Relaxed structures from a DFT study of C on S's site in free-standing monolayer 1T-PtS2

They can include metastable forms and reference structures, such as a clean host or a free molecule. Learned potentials proposed many of the starting structures, and made any amorphous part.

A slab (CPt25S49, charge +2), relaxed in r2SCAN+rVV10:
75
Lattice="17.6178 0 0 -8.8089 15.2574 0 0 0 18" pbc="T T F"
S 0.005 4.087 7.64
S 1.809 0.951 7.668
S 15.82 0.952 7.67
S 5.302 1.016 7.813
S 12.321 1.017 7.816
S 3.554 4.076 7.766
S 14.067 4.077 7.764
S -1.769 7.114 7.79
S 1.774 7.114 7.789
S -3.527 10.168 7.835
S 0.002 10.17 7.83
S 3.532 10.169 7.835
S -5.274 13.211 7.799
S -1.756 13.221 7.833
S 1.762 13.222 7.833
S 5.28 13.213 7.801
S 8.81 13.199 7.796
S 8.811 1.028 7.852
S 7.047 4.079 7.864
S 10.573 4.08 7.864
S 5.295 7.137 7.852
S 8.81 7.129 7.877
S 12.326 7.136 7.852
S 7.044 10.174 7.859
S 10.576 10.173 7.858
Pt 0.007 0.085 9.001
Pt -1.695 2.976 8.954
Pt 1.699 2.97 8.956
Pt 0.003 6.078 8.991
Pt 3.528 6.075 9.036
Pt 14.094 6.077 9.038
Pt -5.277 15.248 9.019
Pt 5.284 15.251 9.02
Pt 10.572 -0.001 9.082
Pt 5.261 3.055 9.068
Pt 8.81 3.059 9.117
Pt 12.359 3.057 9.069
Pt 7.041 6.118 9.113
Pt 10.579 6.118 9.113
Pt -1.76 9.139 9.056
Pt 1.764 9.139 9.055
Pt -5.282 9.162 9.105
Pt 5.285 9.163 9.106
Pt 8.81 9.173 9.108
Pt -7.061 12.236 9.056
Pt -3.522 12.204 9.073
Pt 0.003 12.201 9.076
Pt 3.528 12.206 9.073
Pt 7.066 12.237 9.057
Pt -1.759 15.256 9.082
C -0.003 2.105 9.464
S -1.731 5.01 10.235
S 1.734 5.008 10.236
S 3.449 2.02 10.261
S 7.02 2.038 10.314
S 10.599 2.039 10.315
S 14.172 2.026 10.259
S 5.268 5.078 10.331
S 8.809 5.1 10.349
S 12.352 5.081 10.331
S -3.51 8.113 10.312
S 0.002 8.083 10.276
S 3.513 8.111 10.312
S -5.304 11.224 10.313
S -1.763 11.173 10.316
S 1.768 11.173 10.316
S 5.308 11.225 10.315
S 8.812 11.233 10.335
S -3.541 14.247 10.309
S 0.002 14.238 10.327
S 3.547 14.249 10.308
S -7.067 14.322 10.286
S 7.076 14.324 10.286
S 7.049 8.154 10.36
S 10.572 8.154 10.359

A slab (CPt25S49, charge +2, net moment 2 μB), relaxed in r2SCAN+rVV10:
75
Lattice="17.6178 0 0 -8.8089 15.2574 0 0 0 18" pbc="T T F"
S 1.805 0.993 7.664
S 15.816 0.992 7.662
S 0.003 4.119 7.658
S 5.294 1.017 7.798
S 8.81 1.022 7.835
S 12.326 1.017 7.797
S 3.555 4.084 7.771
S 7.056 4.066 7.848
S 10.565 4.066 7.847
S 14.067 4.084 7.77
S -1.765 7.128 7.793
S 1.77 7.128 7.792
S 5.291 7.127 7.845
S 12.331 7.127 7.845
S -3.527 10.169 7.833
S 0.002 10.175 7.825
S 3.531 10.169 7.832
S 7.045 10.164 7.847
S 10.577 10.164 7.847
S -5.281 13.214 7.798
S -1.759 13.222 7.827
S 1.762 13.222 7.826
S 5.284 13.214 7.796
S 8.811 13.188 7.777
S 8.811 7.119 7.858
Pt 3.522 0.001 9.011
Pt 14.099 0 9.008
Pt 0.001 0.093 8.976
Pt -1.674 3.005 8.974
Pt 1.68 3.006 8.975
Pt 5.261 3.057 9.047
Pt 12.361 3.057 9.045
Pt 0.002 6.102 9.004
Pt 3.52 6.079 9.042
Pt 14.103 6.078 9.042
Pt 7.066 12.221 9.047
Pt 10.555 12.221 9.048
Pt 7.044 0.001 9.066
Pt 10.577 0.001 9.065
Pt 8.811 3.049 9.1
Pt 7.045 6.1 9.096
Pt 10.577 6.1 9.096
Pt -5.282 9.154 9.098
Pt -1.759 9.15 9.062
Pt 1.763 9.151 9.062
Pt 5.286 9.155 9.097
Pt 8.811 9.157 9.096
Pt -3.526 12.208 9.066
Pt 0.002 12.207 9.07
Pt 3.529 12.208 9.064
C 0.003 2.03 9.459
S 3.445 2.029 10.26
S 7.017 2.036 10.308
S 10.606 2.036 10.308
S 14.177 2.029 10.258
S -1.714 5.021 10.255
S 1.719 5.022 10.255
S 5.266 5.075 10.32
S 8.811 5.087 10.342
S 12.356 5.074 10.319
S -3.507 8.107 10.306
S 0.002 8.106 10.29
S 3.512 8.109 10.306
S 7.05 8.136 10.342
S 10.572 8.135 10.342
S -5.3 11.212 10.309
S -1.766 11.184 10.314
S 1.77 11.185 10.314
S 5.304 11.212 10.308
S 8.81 11.21 10.322
S 0.002 14.247 10.316
S -7.08 14.309 10.26
S -3.55 14.255 10.295
S 3.553 14.255 10.294
S 7.083 14.309 10.258

A slab (CPt25S49), relaxed in r2SCAN+rVV10:
75
Lattice="17.6178 0 0 -8.8089 15.2574 0 0 0 18" pbc="T T F"
S 1.805 0.992 7.654
S 15.811 0.992 7.654
S -0.001 4.121 7.654
S 5.302 1.022 7.8
S 8.808 1.023 7.84
S 12.313 1.022 7.799
S 3.57 4.097 7.765
S 14.045 4.097 7.765
S -1.776 7.135 7.8
S 1.773 7.135 7.799
S -3.529 10.171 7.84
S -0.001 10.175 7.826
S 3.526 10.17 7.84
S -5.281 13.207 7.8
S -1.761 13.223 7.826
S 1.758 13.223 7.825
S 5.278 13.207 7.799
S 8.808 13.169 7.765
S 7.049 4.068 7.856
S 10.567 4.068 7.855
S 5.284 7.124 7.855
S 8.808 7.122 7.868
S 12.331 7.124 7.856
S 7.043 10.171 7.855
S 10.572 10.171 7.856
Pt -0.001 0.093 8.943
Pt -1.683 3.006 8.943
Pt 1.681 3.006 8.943
Pt 3.52 0.003 9.001
Pt 14.096 0.003 9.001
Pt -0.001 6.1 9.001
Pt 7.043 0.002 9.07
Pt 10.572 0.002 9.069
Pt 5.266 3.048 9.062
Pt 12.349 3.048 9.061
Pt 8.808 3.05 9.096
Pt -3.512 6.09 9.062
Pt 3.509 6.09 9.062
Pt 7.041 6.102 9.102
Pt 10.574 6.102 9.102
Pt -5.285 9.157 9.096
Pt -1.762 9.153 9.07
Pt 1.76 9.153 9.069
Pt 5.282 9.157 9.096
Pt 8.808 9.161 9.102
Pt -7.054 12.225 9.062
Pt -3.527 12.209 9.07
Pt -0.001 12.207 9.074
Pt 3.524 12.209 9.069
Pt 7.051 12.225 9.061
C -0.001 2.036 9.469
S 3.442 2.033 10.238
S 14.173 2.033 10.238
S -1.721 5.018 10.239
S 1.718 5.018 10.238
S -7.087 14.312 10.239
S 7.084 14.312 10.238
S 7.025 2.029 10.325
S 10.59 2.029 10.325
S 5.259 5.073 10.32
S 8.808 5.082 10.345
S 12.356 5.072 10.32
S -3.509 8.124 10.326
S -0.001 8.106 10.295
S 3.506 8.124 10.325
S 7.042 8.141 10.345
S 10.573 8.141 10.346
S -5.291 11.211 10.326
S -1.764 11.189 10.32
S 1.762 11.189 10.319
S 5.289 11.211 10.325
S 8.807 11.219 10.32
S -0.001 14.242 10.319
S -3.552 14.257 10.296
S 3.55 14.257 10.295

A slab (CPt25S49, charge +1, net moment 1 μB), relaxed in r2SCAN+rVV10:
75
Lattice="17.6178 0 0 -8.8089 15.2574 0 0 0 18" pbc="T T F"
S -0.001 4.141 7.649
S 1.804 1.005 7.658
S 15.813 1.006 7.659
S 5.295 1.019 7.802
S 8.809 1.02 7.848
S 12.322 1.019 7.802
S 3.556 4.085 7.773
S 14.062 4.084 7.774
S -1.771 7.14 7.788
S 1.771 7.14 7.789
S -3.529 10.173 7.838
S 0 10.183 7.829
S 3.529 10.173 7.838
S -5.282 13.213 7.803
S -1.76 13.226 7.834
S 1.76 13.226 7.834
S 5.282 13.213 7.804
S 8.809 13.179 7.764
S 7.055 4.059 7.858
S 10.563 4.059 7.858
S 5.287 7.117 7.851
S 8.809 7.114 7.867
S 12.33 7.118 7.851
S 7.046 10.166 7.853
S 10.572 10.165 7.853
Pt 3.515 0.005 9.009
Pt 14.102 0.004 9.01
Pt -0.001 0.078 8.953
Pt -1.662 3.023 8.964
Pt 1.661 3.024 8.962
Pt -3.508 6.084 9.049
Pt 0 6.115 8.997
Pt 3.508 6.084 9.049
Pt 7.041 0.003 9.075
Pt 10.577 0.003 9.076
Pt 8.809 3.046 9.106
Pt 5.256 3.053 9.053
Pt 12.362 3.052 9.054
Pt 7.043 6.094 9.101
Pt 10.575 6.094 9.101
Pt -5.283 9.152 9.095
Pt -1.762 9.156 9.067
Pt 1.762 9.156 9.067
Pt 5.283 9.152 9.095
Pt 8.809 9.153 9.101
Pt -3.529 12.209 9.072
Pt 0 12.21 9.081
Pt 3.528 12.209 9.072
Pt 7.055 12.218 9.06
Pt 10.562 12.218 9.059
C 0.003 1.979 9.467
S -7.087 14.297 10.246
S 7.086 14.298 10.247
S 3.431 2.036 10.253
S 7.013 2.036 10.326
S 10.605 2.036 10.326
S 14.187 2.035 10.256
S -1.705 5.027 10.252
S 1.705 5.027 10.25
S 5.254 5.074 10.32
S 12.364 5.074 10.321
S -3.506 8.109 10.311
S 0 8.113 10.295
S 3.506 8.11 10.311
S 7.043 8.133 10.344
S 10.574 8.133 10.344
S -5.294 11.202 10.319
S -1.767 11.188 10.321
S 1.766 11.188 10.321
S 5.294 11.202 10.319
S 8.809 11.207 10.32
S 0 14.249 10.326
S -3.558 14.258 10.298
S 3.557 14.258 10.299
S 8.809 5.083 10.351

A slab (CPt25S49, charge +1, net moment 1 μB), relaxed in r2SCAN+rVV10:
75
Lattice="17.6178 0 0 -8.8089 15.2574 0 0 0 18" pbc="T T F"
S 1.801 0.976 7.661
S 15.807 0.975 7.658
S -0.003 4.105 7.657
S 5.299 1.018 7.798
S 8.808 1.021 7.833
S 12.316 1.016 7.794
S 3.559 4.088 7.766
S 7.048 4.072 7.847
S 10.573 4.072 7.847
S 14.064 4.087 7.77
S -1.768 7.125 7.8
S 1.769 7.125 7.8
S 5.287 7.129 7.849
S -3.525 10.169 7.839
S 0 10.17 7.828
S 3.526 10.168 7.836
S 7.045 10.172 7.848
S 10.579 10.172 7.85
S -5.278 13.212 7.794
S -1.759 13.219 7.827
S 1.757 13.218 7.826
S 5.276 13.21 7.79
S 8.81 13.188 7.773
S 8.811 7.124 7.86
S 12.335 7.131 7.852
Pt 3.524 0 9.007
Pt -0.008 0.098 8.972
Pt -1.691 2.984 8.96
Pt 1.696 2.995 8.956
Pt 0.001 6.089 9.007
Pt -7.061 12.233 9.047
Pt 7.06 12.232 9.046
Pt 5.28 15.254 9.003
Pt 7.046 0.001 9.067
Pt 10.571 0 9.065
Pt 12.353 3.049 9.054
Pt 5.269 3.05 9.056
Pt 8.81 3.053 9.089
Pt 3.517 6.086 9.053
Pt 7.044 6.106 9.096
Pt 10.578 6.106 9.096
Pt 14.104 6.082 9.052
Pt -1.761 9.146 9.069
Pt 1.762 9.147 9.067
Pt -5.282 9.159 9.097
Pt 5.285 9.159 9.093
Pt 8.811 9.164 9.094
Pt -3.526 12.208 9.068
Pt -0.001 12.203 9.075
Pt 3.525 12.206 9.066
C 0.015 2.088 9.471
S 3.454 2.03 10.248
S 14.167 2.022 10.25
S -1.725 5.011 10.248
S 1.732 5.017 10.245
S 7.029 2.035 10.311
S 10.595 2.034 10.309
S 5.269 5.074 10.316
S 8.811 5.087 10.337
S 12.353 5.071 10.317
S -3.512 8.115 10.32
S 0.001 8.097 10.293
S 3.516 8.12 10.318
S 7.049 8.144 10.341
S 10.571 8.143 10.343
S -5.304 11.22 10.315
S -1.767 11.184 10.318
S 1.766 11.184 10.317
S 5.304 11.22 10.311
S 8.808 11.224 10.317
S 0 14.243 10.316
S -7.083 14.321 10.259
S -3.548 14.256 10.296
S 3.546 14.253 10.295
S 7.076 14.32 10.259

A slab (CPt25S49, charge +1, net moment 1 μB), relaxed in HSE06:
75
Lattice="17.6268 0 0 -8.8134 15.2653 0 0 0 18" pbc="T T F"
S 1.797 1.007 7.69
S 15.826 1.008 7.691
S -0.002 4.138 7.67
S 5.292 1.023 7.837
S 12.331 1.023 7.837
S 3.546 4.086 7.812
S 14.076 4.087 7.812
S -1.775 7.149 7.812
S 1.771 7.149 7.812
S -5.285 13.223 7.83
S 5.281 13.223 7.83
S 8.811 13.178 7.792
S 8.812 1.022 7.88
S 7.051 4.059 7.885
S 10.572 4.059 7.885
S 5.286 7.122 7.869
S 8.811 7.116 7.881
S 12.336 7.122 7.87
S -3.53 10.184 7.861
S -0.002 10.193 7.853
S 3.526 10.184 7.861
S 7.045 10.172 7.869
S 10.578 10.172 7.869
S -1.763 13.239 7.863
S 1.759 13.239 7.863
Pt 3.51 0.005 9.022
Pt 14.113 0.006 9.022
Pt -0.002 0.057 8.95
Pt -1.663 3.026 8.966
Pt 1.659 3.026 8.965
Pt -0.002 6.118 8.994
Pt 7.041 0.007 9.087
Pt 10.582 0.007 9.087
Pt 8.811 3.05 9.113
Pt 5.256 3.057 9.07
Pt 12.367 3.057 9.07
Pt -3.516 6.098 9.053
Pt 3.512 6.098 9.053
Pt 7.045 6.101 9.1
Pt 10.578 6.101 9.101
Pt -5.287 9.159 9.091
Pt -1.765 9.165 9.07
Pt 1.761 9.165 9.07
Pt 5.283 9.159 9.091
Pt 8.811 9.158 9.093
Pt -3.531 12.219 9.078
Pt -0.002 12.22 9.088
Pt 3.527 12.219 9.078
Pt 7.053 12.219 9.062
Pt 10.57 12.219 9.062
C -0.001 1.957 9.443
S 3.423 2.039 10.247
S 14.2 2.039 10.247
S -1.709 5.03 10.229
S 1.705 5.03 10.228
S -7.094 14.295 10.233
S 7.091 14.295 10.233
S 7.016 2.043 10.315
S 10.607 2.043 10.315
S 5.257 5.085 10.306
S 8.811 5.092 10.33
S 12.366 5.086 10.306
S -3.512 8.121 10.296
S -0.002 8.117 10.274
S 3.508 8.122 10.296
S 7.046 8.14 10.319
S 10.577 8.14 10.319
S -5.296 11.204 10.302
S -1.769 11.196 10.306
S 1.765 11.196 10.306
S 5.293 11.204 10.302
S 8.812 11.208 10.295
S -3.565 14.267 10.287
S -0.002 14.259 10.314
S 3.561 14.267 10.288

A slab (CPt25S49), relaxed in HSE06:
75
Lattice="17.6268 0 0 -8.8134 15.2653 0 0 0 18" pbc="T T F"
S 1.805 0.993 7.67
S 15.822 0.993 7.669
S 0 4.12 7.669
S 5.307 1.023 7.82
S 12.32 1.023 7.82
S 3.573 4.099 7.79
S 14.053 4.099 7.79
S -1.777 7.138 7.82
S 1.777 7.138 7.82
S 0 10.18 7.847
S -5.283 13.211 7.82
S -1.76 13.229 7.847
S 1.76 13.229 7.847
S 5.283 13.211 7.82
S 8.814 13.175 7.79
S 8.813 1.023 7.863
S 7.055 4.071 7.88
S 10.572 4.071 7.88
S 5.29 7.127 7.88
S 8.813 7.124 7.895
S 12.337 7.128 7.88
S -3.53 10.174 7.863
S 3.53 10.174 7.863
S 7.049 10.174 7.88
S 10.578 10.174 7.881
Pt 0 0.087 8.928
Pt -1.688 3.01 8.928
Pt 1.687 3.01 8.928
Pt 3.521 0.003 8.998
Pt 14.106 0.003 8.998
Pt 0 6.101 8.998
Pt 7.048 0.001 9.071
Pt 10.579 0.001 9.071
Pt 5.271 3.05 9.063
Pt 12.355 3.05 9.063
Pt 8.813 3.051 9.1
Pt -3.514 6.094 9.063
Pt 3.514 6.093 9.063
Pt 7.046 6.104 9.107
Pt 10.58 6.104 9.107
Pt -5.286 9.161 9.1
Pt -1.762 9.156 9.071
Pt 1.762 9.156 9.071
Pt 5.286 9.16 9.1
Pt 8.813 9.164 9.108
Pt -7.056 12.229 9.064
Pt -3.528 12.214 9.071
Pt 0 12.212 9.075
Pt 3.528 12.214 9.071
Pt 7.056 12.229 9.063
C 0 2.036 9.433
S 3.443 2.034 10.213
S 14.184 2.034 10.214
S -1.721 5.018 10.213
S 1.72 5.018 10.213
S -7.091 14.32 10.214
S 7.091 14.32 10.214
S 7.031 2.028 10.307
S 10.596 2.028 10.307
S 5.263 5.074 10.302
S 8.813 5.083 10.33
S 12.364 5.074 10.302
S -3.509 8.128 10.308
S 0 8.107 10.273
S 3.509 8.128 10.308
S 7.046 8.144 10.331
S 10.581 8.144 10.331
S -5.291 11.216 10.308
S -1.763 11.194 10.3
S 1.764 11.194 10.3
S 5.291 11.216 10.308
S 8.813 11.224 10.302
S 0 14.249 10.3
S -3.555 14.265 10.274
S 3.555 14.265 10.274

A slab (CPt25S49, charge +2, net moment 2 μB), relaxed in HSE06:
75
Lattice="17.6268 0 0 -8.8134 15.2653 0 0 0 18" pbc="T T F"
S 1.797 1 7.688
S 15.829 1 7.688
S -0.001 4.113 7.689
S 5.299 1.016 7.822
S 12.328 1.016 7.822
S 3.557 4.09 7.811
S 14.069 4.09 7.809
S -1.766 7.135 7.824
S 1.767 7.135 7.824
S -5.281 13.221 7.824
S 5.281 13.22 7.824
S 8.813 13.192 7.815
S 8.813 1.014 7.863
S 7.059 4.065 7.861
S 10.568 4.065 7.86
S 5.287 7.134 7.862
S 8.814 7.124 7.857
S 12.34 7.134 7.862
S -3.523 10.178 7.866
S 0 10.181 7.864
S 3.523 10.178 7.866
S 7.041 10.172 7.863
S 10.586 10.172 7.863
S -1.759 13.227 7.863
S 1.759 13.227 7.863
Pt 3.521 0.003 9.012
Pt 14.105 0.003 9.012
Pt 0 0.093 8.976
Pt -1.685 3.01 8.978
Pt 1.684 3.01 8.977
Pt 5.276 3.059 9.049
Pt 12.351 3.059 9.049
Pt 0 6.103 9.014
Pt 7.047 0.001 9.077
Pt 10.579 0.001 9.077
Pt 8.814 3.05 9.091
Pt 3.525 6.093 9.051
Pt 7.052 6.106 9.08
Pt 10.575 6.106 9.08
Pt 14.103 6.093 9.05
Pt -5.285 9.16 9.094
Pt -1.762 9.156 9.079
Pt 1.762 9.156 9.079
Pt 5.285 9.16 9.094
Pt 8.813 9.157 9.082
Pt -3.528 12.214 9.079
Pt 0 12.213 9.091
Pt 3.528 12.214 9.079
Pt 7.061 12.218 9.052
Pt 10.565 12.218 9.052
C 0 2.037 9.417
S 3.445 2.037 10.238
S 14.181 2.036 10.238
S -1.723 5.02 10.24
S 1.723 5.02 10.239
S -7.092 14.318 10.236
S 7.092 14.317 10.236
S 7.026 2.044 10.297
S 10.601 2.044 10.297
S 5.278 5.082 10.292
S 8.814 5.094 10.31
S 12.349 5.082 10.292
S -3.52 8.115 10.299
S 0 8.105 10.285
S 3.52 8.115 10.3
S 7.056 8.137 10.312
S 10.571 8.137 10.312
S -5.308 11.211 10.3
S -1.771 11.191 10.311
S 1.771 11.191 10.311
S 5.308 11.211 10.3
S 8.813 11.205 10.294
S -3.558 14.267 10.283
S 0 14.258 10.309
S 3.558 14.267 10.283

A slab (CPt25S49, charge -1, net moment 1 μB), relaxed in r2SCAN+rVV10:
75
Lattice="17.6178 0 0 -8.8089 15.2574 0 0 0 18" pbc="T T F"
S 1.777 1.008 7.657
S 15.837 1.008 7.657
S -0.002 4.09 7.657
S 3.61 4.121 7.733
S 14.004 4.121 7.733
S 8.807 13.123 7.734
S 5.302 1.032 7.772
S 8.807 1.033 7.814
S 12.312 1.032 7.772
S 7.058 4.077 7.844
S 10.557 4.076 7.844
S -1.784 7.131 7.772
S 1.781 7.131 7.772
S 5.295 7.129 7.844
S 12.319 7.129 7.844
S -3.538 10.166 7.814
S -0.002 10.172 7.785
S 3.534 10.166 7.814
S 7.045 10.159 7.845
S 10.569 10.159 7.845
S -5.29 13.202 7.772
S -1.765 13.225 7.785
S 1.761 13.225 7.785
S 5.286 13.202 7.772
S 8.807 7.122 7.866
Pt -0.002 0.092 8.923
Pt -1.685 3.008 8.922
Pt 1.682 3.008 8.922
Pt 3.513 0.007 8.97
Pt 7.041 0.003 9.036
Pt 10.573 0.003 9.037
Pt 14.101 0.007 8.97
Pt 5.269 3.05 9.043
Pt 12.345 3.05 9.043
Pt -3.516 6.093 9.043
Pt -0.002 6.094 8.97
Pt 3.512 6.093 9.043
Pt -1.763 9.151 9.036
Pt 1.759 9.151 9.036
Pt -7.054 12.221 9.044
Pt -3.529 12.21 9.036
Pt -0.002 12.207 9.032
Pt 3.525 12.211 9.037
Pt 7.05 12.221 9.044
Pt 8.807 3.05 9.085
Pt 7.041 6.102 9.098
Pt 10.573 6.102 9.098
Pt -5.285 9.157 9.085
Pt 5.281 9.157 9.085
Pt 8.807 9.16 9.098
C -0.002 2.036 9.652
S 3.445 2.031 10.205
S 14.169 2.031 10.206
S -1.721 5.023 10.205
S 1.717 5.023 10.205
S -7.083 14.311 10.206
S 7.08 14.311 10.206
S 7.026 2.016 10.31
S 10.587 2.016 10.311
S 5.256 5.071 10.306
S 8.807 5.077 10.343
S 12.358 5.071 10.306
S -3.499 8.132 10.31
S -0.002 8.112 10.26
S 3.495 8.132 10.31
S 7.037 8.143 10.343
S 10.577 8.143 10.343
S -5.279 11.216 10.31
S -1.759 11.193 10.282
S 1.755 11.193 10.282
S 5.275 11.216 10.311
S 8.807 11.222 10.307
S -0.002 14.236 10.282
S -3.549 14.255 10.261
S 3.545 14.255 10.261

A slab (CPt25S49, charge -2, net moment 2 μB), relaxed in r2SCAN+rVV10:
75
Lattice="17.6178 0 0 -8.8089 15.2574 0 0 0 18" pbc="T T F"
S 1.779 1.007 7.64
S 15.835 1.012 7.644
S -0.005 4.088 7.643
S 3.612 4.117 7.717
S 14.001 4.122 7.729
S 8.808 13.123 7.716
S 1.757 13.179 7.742
S 5.302 1.033 7.759
S 8.803 1.041 7.807
S 12.308 1.035 7.772
S 7.064 4.072 7.839
S -1.779 7.132 7.753
S 1.779 7.133 7.751
S 5.283 7.131 7.818
S 12.319 7.129 7.85
S -3.541 10.166 7.802
S 0.011 10.18 7.761
S 3.518 10.177 7.788
S 7.047 10.156 7.832
S 10.569 10.156 7.836
S -5.289 13.203 7.756
S -1.765 13.226 7.771
S 5.283 13.205 7.757
S 10.557 4.077 7.852
S 8.803 7.121 7.877
Pt -0.003 0.093 8.906
Pt -1.687 3.009 8.914
Pt 1.681 3.007 8.906
Pt 3.513 0.007 8.956
Pt 7.042 0.003 9.026
Pt 10.574 0.003 9.029
Pt 14.1 0.008 8.959
Pt 12.343 3.048 9.045
Pt 5.271 3.052 9.034
Pt -3.511 6.098 9.041
Pt -0.005 6.093 8.955
Pt 3.513 6.091 9.025
Pt -1.77 9.146 9.024
Pt 1.759 9.152 9.018
Pt -7.055 12.221 9.03
Pt -3.528 12.21 9.023
Pt 0 12.208 9.015
Pt 3.52 12.217 9.019
Pt 7.049 12.221 9.027
Pt 8.81 3.047 9.087
Pt 7.033 6.111 9.097
Pt 10.572 6.102 9.104
Pt 5.291 9.146 9.071
Pt -5.282 9.158 9.083
Pt 8.804 9.162 9.096
C -0.003 2.036 9.64
S 3.443 2.03 10.192
S 14.171 2.03 10.201
S -1.718 5.022 10.2
S 1.716 5.022 10.19
S -0.003 8.109 10.241
S -7.085 14.312 10.192
S -3.552 14.255 10.248
S 7.082 14.31 10.191
S 7.024 2.014 10.304
S 10.587 2.061 10.339
S 5.251 5.074 10.295
S 12.351 5.068 10.314
S -3.513 8.127 10.32
S 3.497 8.13 10.287
S 10.579 8.144 10.35
S -5.279 11.221 10.3
S -1.759 11.193 10.268
S 1.756 11.194 10.262
S 5.275 11.217 10.293
S 8.804 11.229 10.296
S 0.001 14.234 10.265
S 3.553 14.251 10.251
S 8.822 5.067 10.356
S 7.053 8.147 10.36

A slab (CPt25S49, charge -2), relaxed in r2SCAN+rVV10:
75
Lattice="17.6178 0 0 -8.8089 15.2574 0 0 0 18" pbc="T T F"
S 1.741 1.029 7.637
S 15.871 1.029 7.637
S -0.003 4.051 7.637
S 5.307 1.037 7.77
S 8.806 1.034 7.831
S 12.305 1.037 7.77
S 3.604 4.119 7.752
S 14.008 4.118 7.752
S -1.793 7.134 7.77
S 1.787 7.134 7.77
S -3.54 10.166 7.83
S -0.003 10.17 7.805
S 3.534 10.166 7.831
S 8.806 13.128 7.752
S -5.292 13.195 7.771
S -1.768 13.227 7.805
S 1.762 13.227 7.805
S 5.286 13.195 7.771
S 7.061 4.08 7.858
S 10.55 4.08 7.858
S 5.299 7.132 7.858
S 8.806 7.122 7.883
S 12.312 7.132 7.858
S 7.044 10.154 7.859
S 10.568 10.154 7.858
Pt -0.003 0.092 8.925
Pt -1.687 3.009 8.924
Pt 1.681 3.008 8.924
Pt -0.003 6.114 8.971
Pt -0.003 12.208 9.049
Pt -5.28 15.255 8.972
Pt 5.275 15.255 8.972
Pt 7.033 0.005 9.052
Pt 10.579 0.005 9.052
Pt 5.273 3.048 9.052
Pt 12.339 3.048 9.051
Pt 8.806 3.05 9.102
Pt -3.517 6.1 9.051
Pt 3.511 6.1 9.051
Pt 7.04 6.103 9.115
Pt 10.572 6.103 9.114
Pt -1.761 9.145 9.051
Pt 1.756 9.145 9.052
Pt -5.285 9.158 9.102
Pt 5.28 9.158 9.103
Pt 8.806 9.161 9.115
Pt -7.05 12.218 9.052
Pt -3.534 12.216 9.052
Pt 3.529 12.216 9.052
Pt 7.044 12.218 9.052
C -0.003 2.037 9.612
S 3.449 2.021 10.198
S 14.163 2.021 10.198
S -1.716 5.034 10.198
S 1.71 5.034 10.198
S -7.072 14.312 10.199
S 7.067 14.312 10.199
S 7.026 2.016 10.327
S 10.586 2.016 10.327
S 5.253 5.071 10.32
S 12.359 5.071 10.32
S -3.5 8.133 10.327
S -0.003 8.131 10.289
S 3.494 8.133 10.327
S -5.28 11.216 10.327
S -1.754 11.197 10.304
S 1.748 11.197 10.304
S 5.274 11.216 10.328
S 8.806 11.224 10.321
S -3.533 14.246 10.289
S -0.003 14.23 10.304
S 3.527 14.246 10.289
S 8.806 5.078 10.363
S 7.036 8.144 10.363
S 10.576 8.144 10.363

A slab (CPt25S49, charge +2), relaxed in HSE06:
75
Lattice="17.6268 0 0 -8.8134 15.2653 0 0 0 18" pbc="T T F"
S 1.796 0.989 7.705
S 15.835 0.989 7.706
S 0.002 4.101 7.709
S 5.31 1.003 7.813
S 8.816 0.997 7.841
S 12.322 1.003 7.813
S 3.548 4.049 7.793
S 7.049 4.046 7.823
S 10.583 4.046 7.823
S 14.084 4.049 7.793
S -1.754 7.118 7.804
S 1.759 7.118 7.804
S 5.283 7.117 7.803
S 8.816 7.11 7.792
S 12.348 7.117 7.803
S -3.511 10.174 7.817
S 0.002 10.172 7.832
S 3.515 10.174 7.817
S 7.044 10.175 7.785
S 10.587 10.175 7.785
S -5.271 13.231 7.788
S -1.752 13.219 7.839
S 1.757 13.219 7.839
S 5.275 13.232 7.789
S 8.816 13.234 7.777
Pt 8.816 15.243 8.913
Pt -1.735 3.022 9.014
Pt 1.739 3.021 9.013
Pt 5.297 3.039 9.044
Pt 12.334 3.04 9.044
Pt 0.002 6.103 9.024
Pt 3.534 6.092 9.021
Pt 7.055 6.098 9.025
Pt 10.576 6.098 9.025
Pt 14.097 6.092 9.021
Pt -1.762 9.15 9.045
Pt 1.767 9.15 9.045
Pt 5.292 9.155 9.026
Pt 8.816 9.152 9.005
Pt 12.339 9.155 9.026
Pt -3.526 12.205 9.042
Pt 3.531 12.205 9.042
Pt 7.063 12.212 8.992
Pt 10.569 12.212 8.992
Pt -5.282 15.26 9.009
Pt 5.287 15.26 9.009
Pt 8.816 3.042 9.052
Pt 0.002 12.201 9.066
Pt -1.758 15.253 9.062
Pt 1.763 15.253 9.063
C 0.002 2.552 9.537
S 3.492 2.026 10.249
S 14.139 2.027 10.25
S 7.064 8.138 10.239
S 10.567 8.138 10.239
S -5.322 11.201 10.237
S 5.326 11.201 10.237
S 8.816 11.192 10.23
S -7.091 14.287 10.212
S 7.096 14.288 10.212
S 7.046 2.033 10.279
S 10.586 2.033 10.279
S -1.774 5.074 10.259
S 1.778 5.074 10.259
S 5.294 5.085 10.258
S 8.816 5.091 10.257
S 12.337 5.085 10.258
S -3.537 8.12 10.251
S 0.002 8.106 10.262
S 3.542 8.12 10.251
S -1.776 11.178 10.277
S 1.78 11.178 10.277
S -3.551 14.247 10.266
S 0.002 14.238 10.295
S 3.555 14.247 10.266
